Relaxed structures: P63/mmc BaAgSb(10-10) on Pm-3m BaSnO3(100)

2 cells of BaAgSb(10-10) on 5 of BaSnO3(100), with [1-210] along [012]; the film is strained by +0.1% and −4.8% in the plane and +1.8% along its normal. The learned potential PET-MAD placed the film on the substrate, for up to three pairs of terminations. DFT then relaxed up to 6 Å on each side of the interface, with the rest of the substrate held and the rest of the film rigid, and the same atoms of each slab alone.

The interface (24 Ag, 49 Ba, 75 O, 24 Sb and 25 Sn atoms), relaxed in r2SCAN+rVV10:
197
Lattice="4.1233 8.2465 0 -8.2465 4.1233 0 0 0 60.48" pbc="T T F"
O -2.065 2.06 6.951
O -6.188 6.183 6.951
O -2.065 6.183 6.951
O 2.059 6.183 6.951
O -2.065 10.307 6.951
Ba -8.245 4.122 7.075
Ba -4.122 4.122 7.075
Ba 0.001 4.122 7.075
Ba -4.122 8.245 7.075
Ba 0.001 8.245 7.075
Sn -2.063 2.059 8.99
O 0 2.06 9.011
O -6.184 4.122 9.012
O -2.061 4.122 9.012
Sn -6.186 6.183 8.99
O -4.123 6.183 9.011
Sn -2.063 6.183 8.99
O 0 6.183 9.011
Sn 2.061 6.183 8.99
O -6.184 8.245 9.012
O -2.061 8.245 9.012
O 2.062 8.245 9.012
O -4.123 10.307 9.011
Sn -2.063 10.306 8.99
O 0 10.307 9.011
O -2.063 2.062 11.061
Ba -4.126 4.12 11.09
Ba -0.003 4.12 11.09
O -6.186 6.185 11.061
O -2.063 6.185 11.061
O 2.061 6.185 11.061
Ba -4.126 8.244 11.09
Ba -0.002 8.244 11.09
Ba 4.121 8.244 11.09
O -2.063 10.309 11.061
O -4.123 2.062 13.124
Sn -2.062 2.062 13.124
O 0 2.062 13.124
O -6.185 4.123 13.124
O -2.062 4.123 13.124
O 2.062 4.123 13.124
Sn -6.185 6.185 13.124
O -4.123 6.185 13.124
Sn -2.062 6.185 13.124
O 0 6.185 13.124
Sn 2.062 6.185 13.124
O -2.062 8.247 13.124
O 2.062 8.246 13.124
O -4.123 10.308 13.124
Sn -2.062 10.308 13.124
Ba 0 0 15.186
O -2.062 2.062 15.186
Ba -4.123 4.123 15.186
Ba 0 4.123 15.186
O -6.185 6.185 15.186
O -2.062 6.185 15.186
O 2.062 6.185 15.186
Ba -4.123 8.246 15.186
Ba 0 8.246 15.186
O -2.062 10.308 15.186
O -4.123 2.062 17.247
Sn -2.062 2.062 17.247
O 0 2.062 17.247
O -6.185 4.123 17.247
O -2.062 4.123 17.247
O 2.062 4.123 17.247
Sn -6.185 6.185 17.247
O -4.123 6.185 17.247
Sn -2.062 6.185 17.247
O 0 6.185 17.247
Sn 2.062 6.185 17.247
O -2.062 8.247 17.247
O 2.062 8.246 17.247
O -4.123 10.308 17.247
Sn -2.062 10.308 17.247
Ba 0 0 19.309
O -2.062 2.062 19.309
Ba -4.123 4.123 19.309
Ba 0 4.123 19.309
O -6.185 6.185 19.309
O -2.062 6.185 19.309
O 2.062 6.185 19.309
Ba -4.123 8.246 19.309
Ba 0 8.246 19.309
O -2.062 10.308 19.309
O -6.181 4.115 21.337
O -4.125 6.194 21.303
O -4.115 10.294 21.336
O 0.006 2.037 21.406
O -4.132 2.079 21.38
Sn -2.061 2.068 21.372
O -2.058 4.128 21.356
O 2.047 4.106 21.392
Sn -6.173 6.167 21.364
Sn -2.072 6.196 21.36
O 0 6.203 21.411
Sn 2.073 6.176 21.386
O -2.053 8.265 21.391
O 2.067 8.25 21.384
Sn -2.069 10.319 21.365
O -2.134 2.119 23.441
Ba -4.084 4.108 23.428
Ba 0.004 4.112 23.407
O -6.037 6.044 23.427
O -2.244 6.189 23.397
O 2.235 6.155 23.435
Ba 4.079 8.242 23.442
Ba 0.021 8.27 23.395
Ba -4.138 8.255 23.459
O -2.124 10.416 23.481
O -0.022 6.18 25.061
O 0.044 2.086 25.269
O -6.16 8.216 25.316
O 2.004 8.212 25.271
Sn -2.01 6.246 25.416
Sn -1.994 1.999 25.514
Sn 2 6.138 25.536
Sn -6.174 6.206 25.452
O -1.954 8.286 25.504
Sn -2.107 10.335 25.516
O -2.117 4.168 25.558
O -4.141 2.152 25.712
O -4.084 6.15 25.776
O -4.141 10.358 25.896
O -6.124 4.166 25.973
Ag 0.195 8.395 27.048
Ag -0.452 3.793 27.302
Ba -3.965 4.226 27.562
Sb 0.627 6.006 28.248
Sb -1.736 1.619 28.459
Ba -4.229 10.983 28.528
Ba 1.377 2.836 29.806
Ba -0.729 8.804 30.037
Sb -5.637 3.911 30.885
Ag 1.017 6.007 30.977
Sb -3.98 8.303 30.965
Ag -1.855 2.229 31.097
Sb -0.536 4.17 32.439
Ag -4.666 6.046 32.389
Ag -2.774 10.29 32.438
Sb 1.53 8.231 32.5
Ba 0.458 0.995 33.846
Ba -3.665 3.06 33.843
Ba 2.52 5.118 33.846
Ba -1.604 7.183 33.843
Ag -0.572 4.089 35.233
Ag 1.49 8.212 35.233
Sb -4.693 6.152 35.259
Sb -2.631 10.275 35.259
Sb -1.602 2.027 36.701
Ag -5.725 4.09 36.726
Sb 0.46 6.151 36.701
Ag -3.664 8.213 36.726
Ba 1.489 3.057 38.115
Ba -2.634 5.122 38.113
Ba 3.551 7.18 38.115
Ba -0.573 9.245 38.113
Ag -1.603 2.027 39.502
Sb -5.724 4.09 39.528
Ag 0.459 6.151 39.502
Sb -3.662 8.213 39.528
Sb -0.571 4.089 40.971
Ag -4.694 6.152 40.996
Sb 1.491 8.212 40.971
Ag -2.633 10.275 40.996
Ba 0.458 0.995 42.385
Ba -3.665 3.06 42.383
Ba 2.52 5.118 42.385
Ba -1.604 7.183 42.383
Ag -0.572 4.089 43.772
Sb -4.693 6.152 43.798
Ag 1.49 8.212 43.772
Sb -2.631 10.275 43.798
Sb -1.602 2.027 45.24
Sb 0.46 6.151 45.24
Ag -5.725 4.09 45.266
Ag -3.664 8.213 45.266
Ba 1.489 3.057 46.655
Ba -2.634 5.122 46.653
Ba 3.551 7.18 46.655
Ba -0.573 9.245 46.653
Ag -1.597 2.028 48.024
Ag 0.464 6.151 48.024
Sb -5.722 4.089 48.075
Sb -3.66 8.212 48.075
Ag -4.7 6.154 49.532
Ag -2.638 10.277 49.532
Sb -0.567 4.091 49.57
Sb 1.495 8.214 49.57
Ba 0.456 0.997 50.855
Ba -3.659 3.059 50.851
Ba 2.518 5.12 50.855
Ba -1.598 7.182 50.851
Sb -4.684 6.156 52.325
Sb -2.623 10.279 52.325
Ag -5.722 4.096 53.549
Ag -3.661 8.219 53.549

The strained slab of P63/mmc BaAgSb(10-10) alone (24 Ag, 24 Ba and 24 Sb atoms), relaxed in r2SCAN+rVV10:
72
Lattice="4.1233 8.2465 0 -8.2465 4.1233 0 0 0 40.32" pbc="T T F"
Ag -0.563 4.07 6.907
Ag 1.498 8.193 6.907
Sb -1.593 2.008 8.103
Sb 0.468 6.131 8.103
Ba 1.494 3.04 9.54
Ba -2.621 5.098 9.539
Ba 3.555 7.164 9.54
Ba -0.56 9.221 9.539
Ag -1.594 2.007 10.876
Sb -5.718 4.069 10.857
Ag 0.468 6.13 10.876
Sb -3.656 8.192 10.857
Sb -0.564 4.069 12.338
Sb 1.498 8.192 12.338
Ag -4.686 6.13 12.374
Ag -2.625 10.253 12.374
Ba 0.466 0.974 13.757
Ba -3.658 3.039 13.755
Ba 2.527 5.098 13.757
Ba -1.596 7.162 13.755
Ag -0.565 4.068 15.144
Ag 1.497 8.192 15.144
Sb -4.686 6.131 15.169
Sb -2.624 10.254 15.169
Sb -1.594 2.007 16.612
Ag -5.718 4.069 16.637
Sb 0.467 6.13 16.612
Ag -3.656 8.193 16.637
Ba 1.497 3.036 18.026
Ba -2.627 5.101 18.024
Ba 3.558 7.159 18.026
Ba -0.565 9.224 18.024
Ag -1.595 2.007 19.413
Sb -5.716 4.069 19.439
Ag 0.466 6.13 19.413
Sb -3.655 8.193 19.439
Sb -0.563 4.068 20.882
Ag -4.687 6.131 20.907
Sb 1.498 8.192 20.882
Ag -2.626 10.254 20.907
Ba 0.466 0.974 22.296
Ba -3.658 3.039 22.294
Ba 2.527 5.098 22.296
Ba -1.596 7.162 22.294
Ag -0.565 4.068 23.683
Sb -4.686 6.131 23.709
Ag 1.497 8.192 23.683
Sb -2.624 10.254 23.709
Sb -1.594 2.007 25.151
Ag -5.718 4.069 25.177
Sb 0.467 6.13 25.151
Ag -3.656 8.193 25.177
Ba 1.497 3.036 26.566
Ba -2.627 5.101 26.564
Ba 3.558 7.159 26.566
Ba -0.565 9.224 26.564
Ag -1.59 2.007 27.935
Ag 0.472 6.13 27.935
Sb -5.714 4.068 27.986
Sb -3.653 8.191 27.986
Ag -4.693 6.133 29.443
Ag -2.631 10.256 29.443
Sb -0.56 4.07 29.481
Sb 1.502 8.193 29.481
Ba 0.464 0.976 30.766
Ba -3.652 3.038 30.761
Ba 2.525 5.099 30.766
Ba -1.59 7.162 30.761
Sb -4.677 6.135 32.236
Sb -2.615 10.258 32.236
Ag -5.715 4.075 33.459
Ag -3.653 8.198 33.459

The interface (24 Ag, 49 Ba, 75 O, 24 Sb and 25 Sn atoms), relaxed in r2SCAN+rVV10:
197
Lattice="4.1233 8.2465 0 -8.2465 4.1233 0 0 0 60.48" pbc="T T F"
Sn -2.063 2.06 6.598
O -0.001 2.059 6.58
O -6.182 4.122 6.58
O -2.059 4.122 6.58
Sn -6.187 6.184 6.598
O -4.124 6.182 6.58
Sn -2.063 6.184 6.598
O -0.001 6.182 6.58
Sn 2.06 6.184 6.598
O -6.182 8.245 6.58
O -2.059 8.245 6.58
O 2.064 8.245 6.58
O -4.124 10.306 6.58
Sn -2.063 10.307 6.598
O -0.001 10.306 6.58
O -2.062 2.061 8.624
Ba -4.125 4.12 8.571
Ba -0.002 4.12 8.571
O -6.185 6.184 8.624
O -2.062 6.184 8.624
O 2.062 6.184 8.624
Ba -4.125 8.243 8.571
Ba -0.002 8.243 8.571
Ba 4.122 8.243 8.571
O -2.062 10.307 8.624
O -4.123 2.061 10.68
Sn -2.061 2.06 10.686
O 0.001 2.061 10.68
O -6.183 4.122 10.681
O -2.059 4.122 10.681
Sn -6.184 6.183 10.686
O -4.123 6.184 10.68
Sn -2.061 6.183 10.686
O 0.001 6.184 10.68
Sn 2.062 6.183 10.686
O -6.183 8.245 10.681
O -2.059 8.245 10.681
O 2.064 8.245 10.681
O -4.122 10.308 10.68
Sn -2.061 10.306 10.686
Ba 0 0 12.741
O -2.062 2.062 12.741
Ba -4.123 4.123 12.741
Ba 0 4.123 12.741
O -6.185 6.185 12.741
O -2.062 6.185 12.741
O 2.062 6.185 12.741
Ba -4.123 8.246 12.741
Ba 0 8.246 12.741
O -2.062 10.308 12.741
O -4.123 2.062 14.802
Sn -2.062 2.062 14.802
O 0 2.062 14.802
O -6.185 4.123 14.802
O -2.062 4.123 14.802
O 2.062 4.123 14.802
Sn -6.185 6.185 14.802
O -4.123 6.185 14.802
Sn -2.062 6.185 14.802
O 0 6.185 14.802
Sn 2.062 6.185 14.802
O -2.062 8.247 14.802
O 2.062 8.246 14.802
O -4.123 10.308 14.802
Sn -2.062 10.308 14.802
Ba 0 0 16.864
O -2.062 2.062 16.864
Ba -4.123 4.123 16.864
Ba 0 4.123 16.864
O -6.185 6.185 16.864
O -2.062 6.185 16.864
O 2.062 6.185 16.864
Ba -4.123 8.246 16.864
Ba 0 8.246 16.864
O -2.062 10.308 16.864
O -4.123 2.062 18.926
Sn -2.062 2.062 18.926
O 0 2.062 18.926
O -6.185 4.123 18.926
O -2.062 4.123 18.926
O 2.062 4.123 18.926
Sn -6.185 6.185 18.926
O -4.123 6.185 18.926
Sn -2.062 6.185 18.926
O 0 6.185 18.926
Sn 2.062 6.185 18.926
O -2.062 8.247 18.926
O 2.062 8.246 18.926
O -4.123 10.308 18.926
Sn -2.062 10.308 18.926
Ba 0 0 20.958
O -2.044 2.062 20.983
Ba -4.122 4.123 20.966
Ba -0.004 4.126 20.967
O -6.186 6.204 20.987
O -2.061 6.185 20.987
O 2.063 6.167 20.987
Ba -4.119 8.244 20.967
Ba -0.001 8.247 20.966
O -2.079 10.308 20.983
O -4.123 2.062 22.992
O 0.008 2.083 23.048
O -6.182 4.126 23.02
O -2.069 4.134 23.014
O -2.054 8.237 23.015
O 2.059 8.245 23.02
O -4.131 10.288 23.048
Sn -2.06 2.072 23.052
O 2.062 4.124 23.111
Sn -6.187 6.188 23.054
O -4.135 6.187 23.053
Sn -2.061 6.185 23.064
O 0.012 6.184 23.054
Sn 2.064 6.183 23.055
Sn -2.063 10.299 23.052
Ba 0.001 0.001 24.931
Ba -4.132 4.08 24.98
Ba -0.042 4.174 25.029
Ba -4.082 8.197 25.029
Ba 0.009 8.291 24.98
O -2.106 2.101 25.075
O -6.159 6.134 25.116
O -2.062 6.185 25.1
O 2.038 6.236 25.117
O -2.017 10.271 25.075
Ag -6.784 6.012 27.254
Ag 2.666 6.367 27.254
Sb -8.242 4.127 28.54
Sb -6.178 8.25 28.594
Ba -0.996 3.073 29.929
Ba -3.115 9.307 29.929
Ba -5.179 5.173 30.088
Ba 1.067 7.206 30.089
Sb -4.117 2.066 31.302
Ag -8.241 4.128 31.32
Sb -2.056 6.19 31.299
Ag -6.178 8.251 31.362
Sb 1.016 2.068 32.812
Ag -3.069 4.121 32.825
Ag -1.043 8.259 32.825
Sb -5.125 10.31 32.812
Ba -2.056 1.037 34.214
Ba -6.178 3.095 34.217
Ba 0.006 5.16 34.214
Ba -4.117 7.218 34.217
Sb -3.083 4.129 35.629
Ag -7.209 6.189 35.604
Sb -1.022 8.252 35.629
Ag -5.147 10.312 35.604
Ag -4.116 2.067 37.097
Sb -8.239 4.127 37.072
Ag -2.054 6.19 37.097
Sb -6.177 8.251 37.072
Ba -1.025 3.098 38.484
Ba -5.148 5.157 38.486
Ba 1.037 7.221 38.484
Ba -3.086 9.28 38.486
Sb -4.114 2.067 39.899
Ag -8.24 4.128 39.873
Sb -2.053 6.19 39.899
Ag -6.178 8.251 39.873
Sb -7.208 6.189 41.342
Sb -5.146 10.312 41.342
Ag -3.085 4.128 41.367
Ag -1.023 8.252 41.367
Ba -2.056 1.037 42.754
Ba -6.178 3.095 42.756
Ba 0.006 5.16 42.754
Ba -4.117 7.218 42.756
Ag -7.209 6.189 44.143
Ag -5.147 10.312 44.143
Sb -3.083 4.129 44.169
Sb -1.022 8.252 44.169
Ag -4.116 2.067 45.637
Sb -8.239 4.127 45.611
Ag -2.054 6.19 45.637
Sb -6.177 8.251 45.611
Ba -1.025 3.098 47.024
Ba -5.148 5.157 47.026
Ba 1.037 7.221 47.024
Ba -3.086 9.28 47.026
Sb -4.112 2.066 48.446
Ag -8.234 4.128 48.395
Sb -2.051 6.189 48.446
Ag -6.173 8.251 48.395
Ag -3.09 4.13 49.903
Sb -7.204 6.191 49.941
Ag -1.029 8.254 49.903
Sb -5.142 10.314 49.941
Ba -2.05 1.036 51.221
Ba -6.181 3.097 51.225
Ba 0.012 5.159 51.221
Ba -4.119 7.22 51.225
Sb -3.075 4.133 52.696
Sb -1.013 8.256 52.696
Ag -4.113 2.072 53.919
Ag -2.051 6.196 53.919
